Relaxed surfaces of NaNbN2 (P21/c)

Miller indices refer to the conventional cell with roughly a = 5.9 Å, b = 6.3 Å, c = 5.5 Å, beta = 107.6°. A slab's termination, or an adsorbate's site, needn't be the most stable one. Unless it was free, the lattice is the bulk crystal's, which may come from another functional.

A (10-1) slab (16 N, 8 Na and 8 Nb atoms), relaxed in r2SCAN with the first 16 atoms held:
32
Lattice="6.3479 0 0 0 6.7629 0 0 0 22.0761" pbc="T T F"
N 2.339 3.991 9.72
N 5.464 4.136 9.704
Nb 4.148 2.794 9.832
Na 0.746 5.933 9.892
Na 3.92 6.07 9.891
Nb 0.974 2.446 9.95
N 2.29 1.105 10.078
N 5.512 1.249 10.062
N 0.835 2.469 12.014
N 4.057 2.613 11.998
Nb 5.374 1.272 12.126
Nb 2.2 0.924 12.244
Na 2.428 4.41 12.185
Na 5.602 4.548 12.185
N 0.884 6.345 12.372
N 4.009 6.489 12.356
N 4.004 5.517 7.434
Na 2.441 0.696 7.453
Na 5.622 0.829 7.472
N 0.808 5.445 7.479
Nb 5.429 4.356 7.706
N 0.942 2.656 7.787
N 4.077 2.755 7.833
Nb 2.209 4.117 7.775
N 2.271 0.963 14.243
N 5.406 1.062 14.289
Nb 4.139 6.363 14.301
Nb 0.919 6.125 14.37
Na 0.726 2.889 14.604
Na 3.907 3.022 14.623
N 2.344 4.964 14.642
N 5.54 5.036 14.597

A (10-1) slab (16 N, 8 Na and 8 Nb atoms), relaxed in r2SCAN with the first 16 atoms held:
32
Lattice="6.3479 0 0 0 6.7629 0 0 0 22.0761" pbc="T T F"
Na 2.441 0.696 6.203
Na 5.622 0.829 6.222
N 0.808 5.445 6.229
N 4.004 5.517 6.184
N 0.942 2.656 6.537
Nb 2.209 4.117 6.525
Nb 5.429 4.356 6.456
N 4.077 2.755 6.583
N 2.339 3.991 8.47
N 5.464 4.136 8.454
Nb 4.148 2.794 8.582
Na 0.746 5.933 8.642
Na 3.92 6.07 8.641
Nb 0.974 2.446 8.7
N 2.29 1.105 8.828
N 5.512 1.249 8.812
N 0.843 2.545 10.794
N 3.992 2.559 10.822
Na 2.472 4.489 10.911
Na 5.664 4.516 10.895
Nb 5.447 1.284 11.006
Nb 2.332 1.224 11.078
N 0.963 6.381 11.116
N 4.095 6.437 11.097
N 2.302 1.084 13.016
N 5.506 1.057 13.012
Nb 0.954 6.236 13.021
Nb 4.156 6.238 13.029
N 5.627 5.036 13.306
Na 0.771 2.996 13.416
Na 3.958 3.012 13.432
N 2.47 5.079 13.372

A (10-1) slab with H added as an adsorbate (1 H, 16 N, 8 Na and 8 Nb atoms, net moment 1 μB), relaxed in r2SCAN with the first 16 atoms held:
33
Lattice="6.3479 0 0 0 6.7629 0 0 0 22.0761" pbc="T T F"
Na 2.441 0.696 6.203
Na 5.622 0.829 6.222
N 0.808 5.445 6.229
N 4.004 5.517 6.184
N 0.942 2.656 6.537
Nb 2.209 4.117 6.525
Nb 5.429 4.356 6.456
N 4.077 2.755 6.583
N 2.339 3.991 8.47
N 5.464 4.136 8.454
Nb 4.148 2.794 8.582
Na 0.746 5.933 8.642
Na 3.92 6.07 8.641
Nb 0.974 2.446 8.7
N 2.29 1.105 8.828
N 5.512 1.249 8.812
N 0.842 2.558 10.838
N 4.01 2.566 10.83
Nb 5.599 1.235 10.851
Na 2.38 4.529 10.933
Na 5.568 4.509 10.912
Nb 2.465 1.317 11.047
N 0.746 6.437 11.126
N 3.965 6.424 11.113
N 2.418 1.084 13
Nb 0.688 6.363 13.026
Nb 4.058 6.394 13.013
N 5.575 1.008 13.173
Na 0.776 2.988 13.336
N 5.571 5.065 13.288
Na 4.053 3.017 13.367
N 2.399 5.119 13.606
H 2.406 4.727 14.551

A (10-1) slab (16 N, 8 Na and 8 Nb atoms), relaxed in HSE06+D4 with the first 16 atoms held:
32
Lattice="6.3479 0 0 0 6.7629 0 0 0 22.0761" pbc="T T F"
Na 2.441 0.696 6.203
Na 5.622 0.829 6.222
N 0.808 5.445 6.229
N 4.004 5.517 6.184
N 0.942 2.656 6.537
Nb 2.209 4.117 6.525
Nb 5.429 4.356 6.456
N 4.077 2.755 6.583
N 2.339 3.991 8.47
N 5.464 4.136 8.454
Nb 4.148 2.794 8.582
Na 0.746 5.933 8.642
Na 3.92 6.07 8.641
Nb 0.974 2.446 8.7
N 2.29 1.105 8.828
N 5.512 1.249 8.812
N 0.845 2.535 10.76
N 3.997 2.555 10.787
Na 2.486 4.488 10.884
Na 5.682 4.524 10.861
Nb 2.319 1.208 11.039
Nb 5.429 1.29 10.963
N 0.993 6.385 11.082
N 4.107 6.455 11.06
N 2.282 1.087 12.965
N 5.49 1.056 12.965
Nb 0.98 6.242 12.974
Nb 4.187 6.252 12.977
N 5.635 5.054 13.243
N 2.478 5.101 13.322
Na 0.758 2.996 13.357
Na 3.947 3.021 13.379

A (10-1) slab with H added as an adsorbate (1 H, 16 N, 8 Na and 8 Nb atoms, net moment 1 μB), relaxed in HSE06+D4 with the first 16 atoms held:
33
Lattice="6.3479 0 0 0 6.7629 0 0 0 22.0761" pbc="T T F"
Na 2.441 0.696 6.203
Na 5.622 0.829 6.222
N 0.808 5.445 6.229
N 4.004 5.517 6.184
N 0.942 2.656 6.537
Nb 2.209 4.117 6.525
Nb 5.429 4.356 6.456
N 4.077 2.755 6.583
N 2.339 3.991 8.47
N 5.464 4.136 8.454
Nb 4.148 2.794 8.582
Na 0.746 5.933 8.642
Na 3.92 6.07 8.641
Nb 0.974 2.446 8.7
N 2.29 1.105 8.828
N 5.512 1.249 8.812
Nb 5.616 1.242 10.827
N 0.868 2.567 10.806
N 4.018 2.564 10.797
Na 2.394 4.541 10.903
Na 5.585 4.518 10.877
Nb 2.476 1.331 11.009
N 3.976 6.446 11.08
N 0.754 6.46 11.092
N 2.446 1.092 12.945
Nb 0.697 6.381 12.971
Nb 4.075 6.422 12.957
N 5.596 1.021 13.113
N 5.59 5.102 13.23
Na 0.801 3.001 13.277
Na 4.077 3.039 13.303
N 2.42 5.151 13.537
H 2.428 4.759 14.479
